Relaxed surfaces of Fe3BO5 (P2/m)

Miller indices refer to the conventional cell with roughly a = 5.4 Å, b = 3.0 Å, c = 10.7 Å, beta = 94.6°. A slab's termination, or an adsorbate's site, needn't be the most stable one. Unless it was free, the lattice is the bulk crystal's, which may come from another functional.

A (100) slab with O2H added as an adsorbate (8 B, 24 Fe, 1 H and 42 O atoms, net moment 1 μB), relaxed in r2SCAN+U with the first 22 atoms held:
75
Lattice="6.1666 0 0 0 10.6598 0 0 0 25.1198" pbc="T T F"
Fe 5.979 4.946 6.218
Fe 3.54 9.741 6.165
O 2.284 8.301 6.381
O 5.247 8.516 6.371
O 1.394 4.159 6.752
O 1.953 0.406 6.986
O 4.638 0.437 7.047
O 4.454 4.168 7.065
Fe 0.218 10.189 7.142
Fe 1.66 2.365 7.185
Fe 4.705 2.326 7.36
B 5.748 7.856 7.447
O 5.848 6.466 7.549
B 2.733 7.815 7.553
O 2.916 6.471 7.805
Fe 1.377 5.349 8.501
Fe 4.349 5.409 8.534
O 6.163 8.606 8.538
O 0.148 2.228 8.608
O 3.044 8.694 8.613
Fe 3.057 0.099 8.668
O 3.108 2.134 8.736
O 5.997 4.367 9.62
B 6.118 2.99 9.711
O 3.01 4.273 9.718
B 3.068 2.9 9.877
Fe 1.47 8.4 10.023
Fe 4.599 8.441 10.01
O 4.45 10.578 10.048
O 1.666 10.595 10.055
O 1.444 6.441 10.31
O 4.514 6.46 10.257
Fe 6.125 0.353 10.918
O 6.01 2.401 10.961
O 3.082 2.338 11.128
Fe 3.002 5.618 11.332
Fe 6.106 5.614 11.286
O 3.027 8.718 11.439
O 6.115 8.937 11.445
Fe 3.012 0.063 11.739
O 4.541 4.681 12.231
O 1.441 4.766 12.319
Fe 1.475 2.796 12.529
Fe 4.516 2.779 12.522
O 1.332 0.695 12.555
O 4.704 0.704 12.557
B 3.035 8.269 12.744
B 6.089 8.344 12.678
O 6.036 6.966 12.815
O 3.056 6.904 12.983
O 3.019 9.257 13.65
O 6.106 9.097 13.804
Fe 6.096 0.38 13.863
O 5.99 2.583 13.896
O 3.12 2.864 13.888
Fe 1.368 5.941 14.089
Fe 4.576 5.904 14.087
O 5.98 4.742 14.931
B 6.005 3.387 15.079
B 3.006 3.494 15.108
O 2.986 4.891 15.125
Fe 2.932 9.025 15.564
O 1.554 7.369 15.696
Fe 6.035 8.349 15.684
O 5.994 0.082 15.774
O 4.341 7.459 15.807
Fe 1.384 1.276 16.335
Fe 4.436 1.251 16.341
O 6.033 2.692 16.256
O 2.911 2.757 16.256
O 2.904 0.049 16.456
Fe 2.968 6.334 16.523
H 2.37 4.085 17.58
O 1.975 4.923 17.906
O 3.164 5.706 18.254

A (100) slab with O2H added as an adsorbate (8 B, 24 Fe, 1 H and 42 O atoms, net moment 1 μB), relaxed in r2SCAN+U with the first 22 atoms held:
75
Lattice="6.1666 0 0 0 10.6598 0 0 0 25.1198" pbc="T T F"
Fe 5.979 4.946 6.218
Fe 3.54 9.741 6.165
O 2.284 8.301 6.381
O 5.247 8.516 6.371
O 1.394 4.159 6.752
O 1.953 0.406 6.986
O 4.638 0.437 7.047
O 4.454 4.168 7.065
Fe 0.218 10.189 7.142
Fe 1.66 2.365 7.185
Fe 4.705 2.326 7.36
B 5.748 7.856 7.447
O 5.848 6.466 7.549
B 2.733 7.815 7.553
O 2.916 6.471 7.805
Fe 1.377 5.349 8.501
Fe 4.349 5.409 8.534
O 6.163 8.606 8.538
O 0.148 2.228 8.608
O 3.044 8.694 8.613
Fe 3.057 0.099 8.668
O 3.108 2.134 8.736
O 5.994 4.367 9.638
B 6.149 2.982 9.721
O 3.01 4.273 9.743
B 3.047 2.886 9.887
Fe 1.473 8.418 10.041
Fe 4.601 8.47 10.027
O 1.665 10.576 10.047
O 4.463 10.583 10.049
O 1.422 6.444 10.336
O 4.511 6.48 10.266
Fe 6.138 0.37 10.943
O 6.113 2.398 10.961
O 3.019 2.306 11.113
Fe 2.989 5.641 11.332
Fe 6.072 5.617 11.286
O 3.032 8.752 11.481
O 6.124 8.895 11.481
Fe 3.039 0.125 11.715
O 4.523 4.825 12.323
O 1.436 4.786 12.396
Fe 1.514 2.77 12.549
Fe 4.548 2.81 12.529
O 1.338 0.658 12.556
O 4.73 0.685 12.553
B 6.122 8.354 12.729
B 2.98 8.306 12.782
O 6.122 6.962 12.918
O 2.883 6.93 13.013
O 3.022 9.261 13.711
O 6.112 9.124 13.838
Fe 6.095 0.427 13.876
O 6.112 2.55 13.982
O 3.039 2.881 13.975
Fe 1.337 5.886 14.063
Fe 4.529 5.929 14.08
O 6.14 4.754 14.914
B 6.066 3.37 15.109
O 2.876 4.951 15.121
B 2.926 3.513 15.154
Fe 2.903 9.044 15.595
O 1.493 7.359 15.663
O 4.311 7.379 15.748
Fe 5.97 8.38 15.689
O 5.948 0.111 15.807
O 2.849 2.844 16.35
O 5.967 2.757 16.326
Fe 1.333 1.311 16.387
Fe 4.389 1.302 16.361
O 2.859 0.078 16.472
Fe 2.886 6.357 16.561
H 2.322 4.107 17.589
O 1.908 4.95 17.906
O 3.063 5.762 18.302

A (100) slab with O2H added as an adsorbate (8 B, 24 Fe, 1 H and 42 O atoms, net moment 3 μB), relaxed in r2SCAN+U with the first 22 atoms held:
75
Lattice="6.1666 0 0 0 10.6598 0 0 0 25.1198" pbc="T T F"
Fe 5.979 4.946 6.218
Fe 3.54 9.741 6.165
O 2.284 8.301 6.381
O 5.247 8.516 6.371
O 1.394 4.159 6.752
O 1.953 0.406 6.986
O 4.638 0.437 7.047
O 4.454 4.168 7.065
Fe 0.218 10.189 7.142
Fe 1.66 2.365 7.185
Fe 4.705 2.326 7.36
B 5.748 7.856 7.447
O 5.848 6.466 7.549
B 2.733 7.815 7.553
O 2.916 6.471 7.805
Fe 1.377 5.349 8.501
Fe 4.349 5.409 8.534
O 6.163 8.606 8.538
O 0.148 2.228 8.608
O 3.044 8.694 8.613
Fe 3.057 0.099 8.668
O 3.108 2.134 8.736
O 5.993 4.368 9.638
B 6.143 2.981 9.72
O 3.01 4.273 9.745
B 3.049 2.886 9.887
Fe 1.469 8.433 10.044
Fe 4.593 8.457 10.029
O 1.664 10.579 10.044
O 4.461 10.582 10.047
O 1.417 6.462 10.332
O 4.505 6.462 10.279
Fe 6.138 0.369 10.943
O 6.093 2.397 10.959
O 3.025 2.306 11.114
Fe 2.969 5.642 11.332
Fe 6.084 5.612 11.287
O 3.024 8.76 11.49
O 6.106 8.894 11.477
Fe 3.043 0.141 11.698
O 1.417 4.8 12.35
O 4.514 4.8 12.375
Fe 1.503 2.803 12.549
Fe 4.547 2.771 12.53
O 1.357 0.671 12.553
O 4.747 0.665 12.552
B 6.089 8.35 12.725
B 3.052 8.305 12.789
O 5.974 6.962 12.911
O 3.037 6.923 13.015
O 3.094 9.248 13.73
O 0.021 9.116 13.832
Fe 6.125 0.419 13.87
O 6.119 2.544 13.991
O 3.058 2.854 13.969
Fe 4.565 5.871 14.048
Fe 1.369 5.941 14.102
O 5.935 4.745 14.913
B 6.008 3.362 15.112
B 2.988 3.493 15.146
O 3.053 4.932 15.116
Fe 2.975 9.037 15.613
O 4.401 7.333 15.652
Fe 6.05 8.379 15.682
O 5.98 0.096 15.803
O 1.578 7.401 15.761
O 5.972 2.742 16.332
O 2.865 2.833 16.344
Fe 1.363 1.298 16.364
Fe 4.421 1.299 16.369
O 2.9 0.07 16.49
Fe 2.982 6.34 16.543
H 2.37 4.105 17.596
O 1.985 4.962 17.901
O 3.162 5.745 18.283

A (100) slab with O2H added as an adsorbate (8 B, 24 Fe, 1 H and 42 O atoms, net moment 1 μB), relaxed in r2SCAN+U with the first 22 atoms held:
75
Lattice="6.1666 0 0 0 10.6598 0 0 0 25.1198" pbc="T T F"
Fe 5.979 4.946 6.218
Fe 3.54 9.741 6.165
O 2.284 8.301 6.381
O 5.247 8.516 6.371
O 1.394 4.159 6.752
O 1.953 0.406 6.986
O 4.638 0.437 7.047
O 4.454 4.168 7.065
Fe 0.218 10.189 7.142
Fe 1.66 2.365 7.185
Fe 4.705 2.326 7.36
B 5.748 7.856 7.447
O 5.848 6.466 7.549
B 2.733 7.815 7.553
O 2.916 6.471 7.805
Fe 1.377 5.349 8.501
Fe 4.349 5.409 8.534
O 6.163 8.606 8.538
O 0.148 2.228 8.608
O 3.044 8.694 8.613
Fe 3.057 0.099 8.668
O 3.108 2.134 8.736
O 5.999 4.37 9.633
B 6.15 2.985 9.719
O 3.002 4.273 9.738
B 3.039 2.887 9.884
Fe 1.473 8.415 10.049
Fe 4.596 8.473 10.035
O 1.665 10.575 10.052
O 4.457 10.585 10.055
O 1.425 6.445 10.348
O 4.509 6.487 10.256
Fe 6.134 0.375 10.947
O 6.112 2.402 10.96
O 3.002 2.308 11.111
Fe 2.994 5.628 11.33
Fe 6.063 5.622 11.283
O 3.029 8.756 11.512
O 6.118 8.908 11.488
Fe 3.024 0.141 11.702
O 4.519 4.801 12.268
O 1.431 4.805 12.417
Fe 4.546 2.815 12.523
O 1.326 0.666 12.562
O 4.714 0.696 12.557
Fe 1.511 2.781 12.553
B 6.111 8.366 12.736
B 2.998 8.311 12.815
O 6.096 6.97 12.915
O 2.945 6.923 13.047
O 6.104 9.133 13.847
O 3.02 9.254 13.754
Fe 6.074 0.437 13.878
O 6.12 2.58 13.987
O 3.046 2.889 13.976
Fe 1.306 5.914 14.063
Fe 4.49 5.916 14.104
O 6.021 4.8 14.891
B 5.974 3.403 15.099
B 2.86 3.52 15.146
O 2.827 4.961 15.118
O 1.448 7.352 15.631
Fe 2.839 9.069 15.641
Fe 5.926 8.384 15.695
O 5.871 0.153 15.801
O 4.25 7.468 15.886
O 5.807 2.809 16.313
O 2.698 2.86 16.335
Fe 1.242 1.335 16.381
Fe 4.3 1.33 16.354
O 2.777 0.111 16.5
Fe 2.846 6.368 16.562
H 2.076 4.128 17.56
O 1.716 4.99 17.879
O 2.925 5.708 18.284

A (100) slab with O2H added as an adsorbate (8 B, 24 Fe, 1 H and 42 O atoms, net moment 1 μB), relaxed in r2SCAN+U with the first 22 atoms held:
75
Lattice="6.1666 0 0 0 10.6598 0 0 0 25.1198" pbc="T T F"
Fe 5.979 4.946 6.218
Fe 3.54 9.741 6.165
O 2.284 8.301 6.381
O 5.247 8.516 6.371
O 1.394 4.159 6.752
O 1.953 0.406 6.986
O 4.638 0.437 7.047
O 4.454 4.168 7.065
Fe 0.218 10.189 7.142
Fe 1.66 2.365 7.185
Fe 4.705 2.326 7.36
B 5.748 7.856 7.447
O 5.848 6.466 7.549
B 2.733 7.815 7.553
O 2.916 6.471 7.805
Fe 1.377 5.349 8.501
Fe 4.349 5.409 8.534
O 6.163 8.606 8.538
O 0.148 2.228 8.608
O 3.044 8.694 8.613
Fe 3.057 0.099 8.668
O 3.108 2.134 8.736
O 5.985 4.366 9.618
B 6.112 2.99 9.71
O 3.01 4.272 9.716
B 3.068 2.899 9.877
Fe 1.467 8.405 10.026
Fe 4.597 8.438 10.018
O 1.666 10.591 10.06
O 4.445 10.574 10.06
O 1.435 6.449 10.3
O 4.504 6.462 10.258
Fe 6.125 0.356 10.923
O 6.003 2.399 10.959
O 3.088 2.336 11.126
Fe 2.989 5.61 11.322
Fe 6.104 5.608 11.286
O 3.018 8.708 11.455
O 6.109 8.945 11.458
Fe 3.021 0.054 11.748
O 4.531 4.699 12.242
O 1.435 4.732 12.254
Fe 1.48 2.781 12.522
Fe 4.512 2.791 12.524
O 1.336 0.695 12.558
O 4.704 0.714 12.57
B 6.087 8.349 12.69
O 6.042 6.968 12.818
B 3.008 8.27 12.763
O 2.979 6.899 13.011
O 3.026 9.259 13.665
O 6.108 9.097 13.819
Fe 6.101 0.379 13.868
O 5.991 2.616 13.886
O 3.114 2.886 13.893
Fe 1.354 5.92 14.078
Fe 4.563 5.938 14.094
O 6.044 4.787 14.903
B 6.028 3.419 15.059
B 3.004 3.523 15.111
O 2.984 4.922 15.131
Fe 2.965 9.054 15.592
Fe 6.046 8.338 15.702
O 6.008 0.131 15.773
O 4.354 7.441 15.793
O 1.584 7.458 15.803
O 6.037 2.747 16.244
Fe 1.404 1.311 16.332
Fe 4.455 1.299 16.338
O 2.913 2.796 16.264
O 2.931 0.097 16.453
Fe 2.958 6.352 16.547
H 2.347 4.089 17.585
O 1.959 4.935 17.904
O 3.15 5.706 18.276

A (100) slab (8 B, 24 Fe and 40 O atoms), relaxed in r2SCAN+U with the first 22 atoms held:
72
Lattice="6.1666 0 0 0 10.6598 0 0 0 25.1198" pbc="T T F"
Fe 5.979 4.946 6.218
Fe 3.54 9.741 6.165
O 2.284 8.301 6.381
O 5.247 8.516 6.371
O 1.394 4.159 6.752
O 1.953 0.406 6.986
O 4.638 0.437 7.047
O 4.454 4.168 7.065
Fe 0.218 10.189 7.142
Fe 1.66 2.365 7.185
Fe 4.705 2.326 7.36
B 5.748 7.856 7.447
O 5.848 6.466 7.549
B 2.733 7.815 7.553
O 2.916 6.471 7.805
Fe 1.377 5.349 8.501
Fe 4.349 5.409 8.534
O 6.163 8.606 8.538
O 0.148 2.228 8.608
O 3.044 8.694 8.613
Fe 3.057 0.099 8.668
O 3.108 2.134 8.736
O 5.986 4.368 9.619
B 6.112 2.991 9.71
O 3.009 4.273 9.716
B 3.069 2.9 9.875
Fe 1.469 8.404 10.028
Fe 4.595 8.437 10.019
O 1.668 10.589 10.059
O 4.444 10.573 10.058
O 1.436 6.448 10.304
O 4.503 6.461 10.261
Fe 6.125 0.352 10.921
O 6.002 2.399 10.958
O 3.089 2.336 11.123
Fe 2.988 5.611 11.327
Fe 6.101 5.615 11.291
O 3.02 8.702 11.466
O 6.11 8.939 11.45
Fe 3.023 0.052 11.747
O 4.53 4.7 12.247
O 1.431 4.736 12.259
O 1.337 0.697 12.549
Fe 1.476 2.784 12.513
Fe 4.514 2.788 12.518
O 4.711 0.711 12.562
B 6.086 8.356 12.69
O 6.042 6.974 12.829
B 3.009 8.269 12.777
O 2.983 6.896 13.03
O 3.022 9.261 13.675
O 6.105 9.119 13.805
Fe 6.108 0.394 13.865
O 5.988 2.615 13.897
O 3.106 2.856 13.859
Fe 1.348 5.911 14.082
Fe 4.561 5.932 14.104
O 6.031 4.785 14.921
B 6.042 3.413 15.072
B 3.019 3.459 15.099
O 2.954 4.849 15.144
Fe 2.967 9.071 15.602
Fe 6.053 8.44 15.724
O 6.04 0.124 15.779
O 1.542 7.499 15.84
O 4.405 7.488 15.832
O 2.993 2.705 16.228
Fe 4.476 1.262 16.343
O 6.092 2.742 16.255
Fe 1.444 1.31 16.355
Fe 2.971 6.39 16.384
O 2.948 0.064 16.543

A (100) slab with OH added as an adsorbate (8 B, 24 Fe, 1 H and 41 O atoms, net moment 1 μB), relaxed in r2SCAN+U with the first 22 atoms held:
74
Lattice="6.1666 0 0 0 10.6598 0 0 0 25.1198" pbc="T T F"
Fe 5.979 4.946 6.218
Fe 3.54 9.741 6.165
O 2.284 8.301 6.381
O 5.247 8.516 6.371
O 1.394 4.159 6.752
O 1.953 0.406 6.986
O 4.638 0.437 7.047
O 4.454 4.168 7.065
Fe 0.218 10.189 7.142
Fe 1.66 2.365 7.185
Fe 4.705 2.326 7.36
B 5.748 7.856 7.447
O 5.848 6.466 7.549
B 2.733 7.815 7.553
O 2.916 6.471 7.805
Fe 1.377 5.349 8.501
Fe 4.349 5.409 8.534
O 6.163 8.606 8.538
O 0.148 2.228 8.608
O 3.044 8.694 8.613
Fe 3.057 0.099 8.668
O 3.108 2.134 8.736
O 5.983 4.367 9.637
B 6.144 2.98 9.718
O 3 4.279 9.729
B 3.044 2.898 9.876
O 1.664 10.57 10.047
Fe 1.481 8.432 10.073
Fe 4.585 8.471 10.06
O 4.454 10.582 10.056
O 1.416 6.46 10.331
O 4.495 6.489 10.274
Fe 6.136 0.361 11.01
O 6.107 2.393 10.958
O 3.021 2.321 11.107
Fe 2.975 5.635 11.333
Fe 6.069 5.61 11.288
O 6.111 8.917 11.501
Fe 3.036 0.217 11.619
O 3.026 8.851 11.665
O 4.503 4.785 12.303
O 1.418 4.748 12.355
Fe 1.491 2.76 12.546
Fe 4.578 2.808 12.519
O 1.356 0.659 12.566
O 4.732 0.683 12.554
B 6.129 8.34 12.732
O 6.105 6.957 12.883
B 2.998 8.275 12.909
O 2.876 6.886 12.995
O 6.163 9.094 13.873
Fe 6.068 0.486 14.006
O 6.133 2.516 14.036
O 3.081 2.665 14.05
O 3.078 9.045 14.024
Fe 1.294 5.862 14.086
Fe 4.496 5.868 14.097
O 6.064 4.748 14.819
B 5.963 3.406 15.097
O 2.801 4.783 15.092
Fe 3.203 0.933 15.214
B 2.773 3.402 15.174
Fe 1.501 8.967 15.332
Fe 4.656 8.845 15.382
O 4.869 0.107 15.501
O 1.375 0.26 15.51
O 1.374 7.099 15.58
O 4.498 7.035 15.786
O 2.432 2.709 16.3
O 5.733 2.934 16.341
Fe 2.905 6.331 16.406
Fe 0.847 1.661 16.812
O 0.831 0.969 18.489
H 0.097 1.186 19.069

A (100) slab with OH added as an adsorbate (8 B, 24 Fe, 1 H and 41 O atoms, net moment 1 μB), relaxed in r2SCAN+U with the first 22 atoms held:
74
Lattice="6.1666 0 0 0 10.6598 0 0 0 25.1198" pbc="T T F"
Fe 5.979 4.946 6.218
Fe 3.54 9.741 6.165
O 2.284 8.301 6.381
O 5.247 8.516 6.371
O 1.394 4.159 6.752
O 1.953 0.406 6.986
O 4.638 0.437 7.047
O 4.454 4.168 7.065
Fe 0.218 10.189 7.142
Fe 1.66 2.365 7.185
Fe 4.705 2.326 7.36
B 5.748 7.856 7.447
O 5.848 6.466 7.549
B 2.733 7.815 7.553
O 2.916 6.471 7.805
Fe 1.377 5.349 8.501
Fe 4.349 5.409 8.534
O 6.163 8.606 8.538
O 0.148 2.228 8.608
O 3.044 8.694 8.613
Fe 3.057 0.099 8.668
O 3.108 2.134 8.736
O 5.984 4.367 9.637
B 6.142 2.98 9.718
O 3 4.28 9.728
B 3.044 2.898 9.876
O 1.664 10.57 10.047
Fe 1.48 8.434 10.072
Fe 4.585 8.473 10.06
O 4.455 10.581 10.054
O 1.416 6.46 10.333
O 4.496 6.49 10.273
Fe 6.135 0.361 11.012
O 6.102 2.393 10.958
O 3.02 2.322 11.107
Fe 2.976 5.634 11.333
Fe 6.068 5.613 11.288
O 6.112 8.917 11.502
Fe 3.037 0.218 11.62
O 3.028 8.851 11.664
O 4.501 4.787 12.302
O 1.419 4.746 12.357
Fe 1.485 2.759 12.545
Fe 4.575 2.811 12.522
O 1.353 0.66 12.564
O 4.728 0.682 12.557
B 6.125 8.339 12.734
O 6.099 6.956 12.884
B 2.999 8.275 12.908
O 2.876 6.885 12.993
O 6.153 9.094 13.874
Fe 6.066 0.486 14.012
O 6.126 2.515 14.037
O 3.081 9.043 14.024
O 3.077 2.662 14.051
Fe 1.291 5.857 14.085
Fe 4.495 5.874 14.101
O 6.067 4.745 14.821
B 5.966 3.403 15.102
O 2.807 4.783 15.089
Fe 3.199 0.925 15.207
B 2.778 3.4 15.177
Fe 1.497 8.968 15.324
Fe 4.655 8.847 15.392
O 4.868 0.107 15.506
O 1.373 0.263 15.511
O 1.374 7.099 15.575
O 4.494 7.038 15.792
O 2.448 2.71 16.307
O 5.746 2.927 16.346
Fe 2.9 6.328 16.407
Fe 0.866 1.664 16.819
O 0.881 0.965 18.492
H 0.201 1.207 19.125

A (100) slab with O added as an adsorbate (8 B, 24 Fe and 41 O atoms), relaxed in r2SCAN+U with the first 22 atoms held:
73
Lattice="6.1666 0 0 0 10.6598 0 0 0 25.1198" pbc="T T F"
Fe 5.979 4.946 6.218
Fe 3.54 9.741 6.165
O 2.284 8.301 6.381
O 5.247 8.516 6.371
O 1.394 4.159 6.752
O 1.953 0.406 6.986
O 4.638 0.437 7.047
O 4.454 4.168 7.065
Fe 0.218 10.189 7.142
Fe 1.66 2.365 7.185
Fe 4.705 2.326 7.36
B 5.748 7.856 7.447
O 5.848 6.466 7.549
B 2.733 7.815 7.553
O 2.916 6.471 7.805
Fe 1.377 5.349 8.501
Fe 4.349 5.409 8.534
O 6.163 8.606 8.538
O 0.148 2.228 8.608
O 3.044 8.694 8.613
Fe 3.057 0.099 8.668
O 3.108 2.134 8.736
O 5.978 4.368 9.632
B 6.142 2.985 9.718
O 2.997 4.277 9.73
B 3.046 2.896 9.879
O 1.668 10.572 10.04
O 4.459 10.584 10.049
Fe 1.482 8.424 10.072
Fe 4.586 8.468 10.058
O 1.411 6.454 10.331
O 4.491 6.487 10.272
Fe 6.144 0.373 10.967
O 6.108 2.4 10.959
O 3.029 2.32 11.111
Fe 2.972 5.626 11.334
Fe 6.061 5.608 11.289
O 6.113 8.922 11.498
Fe 3.049 0.218 11.618
O 3.03 8.855 11.652
O 4.498 4.781 12.301
O 1.411 4.74 12.355
O 1.36 0.658 12.543
O 4.742 0.691 12.543
Fe 4.584 2.811 12.546
Fe 1.508 2.762 12.572
B 6.122 8.336 12.726
O 6.083 6.957 12.876
B 3.018 8.273 12.896
O 2.866 6.886 12.977
Fe 6.096 0.451 13.921
O 6.163 9.09 13.871
O 3.136 9.038 14.008
O 0.023 2.489 14.108
O 3.107 2.665 14.062
Fe 1.274 5.854 14.087
Fe 4.464 5.899 14.109
O 6.022 4.751 14.804
B 2.676 3.412 15.146
B 5.866 3.425 15.109
O 2.773 4.8 15.063
Fe 1.553 8.949 15.301
Fe 4.678 8.895 15.412
O 1.453 0.209 15.524
O 4.953 0.187 15.519
Fe 3.249 1.06 15.459
O 1.366 7.093 15.563
O 4.458 7.082 15.796
O 2.159 2.741 16.208
O 5.441 2.967 16.312
Fe 2.887 6.315 16.422
Fe 0.485 1.543 16.534
O 0.291 0.963 18.035

A (100) slab with O added as an adsorbate (8 B, 24 Fe and 41 O atoms), relaxed in r2SCAN+U with the first 22 atoms held:
73
Lattice="6.1666 0 0 0 10.6598 0 0 0 25.1198" pbc="T T F"
Fe 5.979 4.946 6.218
Fe 3.54 9.741 6.165
O 2.284 8.301 6.381
O 5.247 8.516 6.371
O 1.394 4.159 6.752
O 1.953 0.406 6.986
O 4.638 0.437 7.047
O 4.454 4.168 7.065
Fe 0.218 10.189 7.142
Fe 1.66 2.365 7.185
Fe 4.705 2.326 7.36
B 5.748 7.856 7.447
O 5.848 6.466 7.549
B 2.733 7.815 7.553
O 2.916 6.471 7.805
Fe 1.377 5.349 8.501
Fe 4.349 5.409 8.534
O 6.163 8.606 8.538
O 0.148 2.228 8.608
O 3.044 8.694 8.613
Fe 3.057 0.099 8.668
O 3.108 2.134 8.736
O 5.983 4.367 9.636
B 6.144 2.981 9.718
O 2.999 4.28 9.728
B 3.044 2.898 9.876
O 1.664 10.57 10.049
Fe 1.481 8.434 10.073
Fe 4.584 8.472 10.062
O 4.457 10.581 10.052
O 1.415 6.461 10.332
O 4.494 6.489 10.273
Fe 6.136 0.361 11.009
O 6.106 2.394 10.957
O 3.02 2.323 11.107
Fe 2.973 5.634 11.334
Fe 6.067 5.613 11.288
O 6.114 8.917 11.503
Fe 3.036 0.219 11.617
O 3.031 8.854 11.668
O 4.499 4.785 12.299
O 1.416 4.743 12.355
O 4.732 0.687 12.545
Fe 1.484 2.759 12.547
Fe 4.583 2.811 12.518
O 1.357 0.661 12.571
B 6.126 8.338 12.734
O 6.097 6.954 12.882
B 2.982 8.278 12.912
O 2.865 6.887 12.992
O 6.155 9.088 13.876
Fe 6.055 0.477 14.005
O 3.093 2.666 14.034
O 3.042 9.044 14.03
O 6.137 2.507 14.063
Fe 1.285 5.859 14.089
Fe 4.484 5.877 14.098
O 6.054 4.746 14.812
B 5.955 3.41 15.113
O 2.802 4.779 15.083
Fe 3.164 0.915 15.171
B 2.758 3.399 15.153
O 4.833 0.108 15.446
Fe 4.633 8.849 15.385
Fe 1.472 8.95 15.359
O 1.36 0.233 15.547
O 1.37 7.081 15.587
O 4.48 7.038 15.782
O 2.359 2.692 16.251
O 5.709 2.966 16.369
Fe 2.9 6.313 16.424
Fe 0.798 1.659 16.767
O 0.274 0.888 18.103

A (100) slab (8 B, 24 Fe and 40 O atoms), relaxed in r2SCAN+U with the first 22 atoms held:
72
Lattice="6.1666 0 0 0 10.6598 0 0 0 25.1198" pbc="T T F"
Fe 5.979 4.946 6.218
Fe 3.54 9.741 6.165
O 2.284 8.301 6.381
O 5.247 8.516 6.371
O 1.394 4.159 6.752
O 1.953 0.406 6.986
O 4.638 0.437 7.047
O 4.454 4.168 7.065
Fe 0.218 10.189 7.142
Fe 1.66 2.365 7.185
Fe 4.705 2.326 7.36
B 5.748 7.856 7.447
O 5.848 6.466 7.549
B 2.733 7.815 7.553
O 2.916 6.471 7.805
Fe 1.377 5.349 8.501
Fe 4.349 5.409 8.534
O 6.163 8.606 8.538
O 0.148 2.228 8.608
O 3.044 8.694 8.613
Fe 3.057 0.099 8.668
O 3.108 2.134 8.736
O 5.983 4.369 9.635
B 6.14 2.985 9.719
O 2.999 4.278 9.733
B 3.043 2.898 9.878
O 1.664 10.574 10.038
O 4.458 10.579 10.039
Fe 1.479 8.423 10.075
Fe 4.587 8.466 10.065
O 1.411 6.457 10.331
O 4.494 6.489 10.271
Fe 6.139 0.376 10.934
O 6.097 2.393 10.956
O 3.018 2.316 11.107
Fe 2.972 5.64 11.345
Fe 6.066 5.618 11.296
O 6.11 8.929 11.512
Fe 3.031 0.202 11.622
O 3.009 8.85 11.646
O 4.508 4.791 12.302
O 1.408 4.753 12.363
O 4.714 0.668 12.521
Fe 4.552 2.824 12.532
O 1.363 0.661 12.552
Fe 1.524 2.773 12.57
B 0.038 8.356 12.746
O 6.107 6.975 12.901
B 3.089 8.264 12.892
O 2.904 6.884 12.977
Fe 6.061 0.47 13.834
O 0.207 9.122 13.874
O 6.136 2.516 13.961
O 3.326 9.022 13.984
O 3.119 2.628 14.102
Fe 1.251 5.845 14.118
Fe 4.487 5.866 14.116
O 6.033 4.691 14.89
O 2.779 4.803 15.024
B 5.832 3.34 15.062
B 2.674 3.412 15.144
Fe 4.858 8.829 15.383
Fe 1.783 9.023 15.366
O 1.399 7.139 15.542
O 5.331 0.101 15.63
Fe 3.674 1.258 15.819
O 4.516 7.039 15.813
O 2.125 0.058 16.162
O 5.365 2.726 16.184
O 2.175 2.812 16.255
Fe 0.715 1.367 16.385
Fe 2.902 6.324 16.375

A (100) slab with O2H added as an adsorbate (8 B, 24 Fe, 1 H and 42 O atoms, net moment 1 μB), relaxed in r2SCAN+U with the first 22 atoms held:
75
Lattice="6.1666 0 0 0 10.6598 0 0 0 25.1198" pbc="T T F"
Fe 5.979 4.946 6.218
Fe 3.54 9.741 6.165
O 2.284 8.301 6.381
O 5.247 8.516 6.371
O 1.394 4.159 6.752
O 1.953 0.406 6.986
O 4.638 0.437 7.047
O 4.454 4.168 7.065
Fe 0.218 10.189 7.142
Fe 1.66 2.365 7.185
Fe 4.705 2.326 7.36
B 5.748 7.856 7.447
O 5.848 6.466 7.549
B 2.733 7.815 7.553
O 2.916 6.471 7.805
Fe 1.377 5.349 8.501
Fe 4.349 5.409 8.534
O 6.163 8.606 8.538
O 0.148 2.228 8.608
O 3.044 8.694 8.613
Fe 3.057 0.099 8.668
O 3.108 2.134 8.736
O 5.983 4.367 9.635
B 6.142 2.981 9.718
O 2.999 4.279 9.728
B 3.044 2.898 9.876
O 1.665 10.57 10.047
Fe 1.481 8.433 10.072
Fe 4.586 8.473 10.06
O 4.456 10.583 10.055
O 1.415 6.459 10.333
O 4.496 6.49 10.272
Fe 6.137 0.363 11.01
O 6.103 2.394 10.958
O 3.021 2.322 11.108
Fe 2.976 5.633 11.332
Fe 6.066 5.612 11.288
O 6.113 8.919 11.501
Fe 3.039 0.218 11.621
O 3.029 8.85 11.662
O 4.5 4.786 12.301
O 1.42 4.746 12.357
Fe 1.491 2.759 12.549
Fe 4.574 2.81 12.524
O 1.355 0.66 12.563
O 4.73 0.684 12.558
B 6.127 8.341 12.732
O 6.098 6.958 12.882
B 3.005 8.273 12.906
O 2.877 6.884 12.991
O 6.158 9.096 13.872
Fe 6.071 0.487 14.007
O 6.133 2.517 14.033
O 3.095 9.04 14.021
O 3.084 2.663 14.067
Fe 1.288 5.857 14.084
Fe 4.489 5.877 14.102
O 6.059 4.749 14.815
B 5.94 3.408 15.091
O 2.8 4.788 15.09
B 2.77 3.406 15.186
Fe 3.213 0.943 15.251
Fe 1.51 8.971 15.311
Fe 4.664 8.85 15.396
O 4.883 0.11 15.512
O 1.387 0.265 15.513
O 1.371 7.104 15.568
O 4.491 7.041 15.797
O 2.422 2.723 16.316
O 5.677 2.93 16.326
Fe 2.894 6.334 16.406
Fe 0.827 1.679 16.798
O 0.652 0.801 18.444
O 0.727 2.153 19.001
H 5.959 2.341 19.177
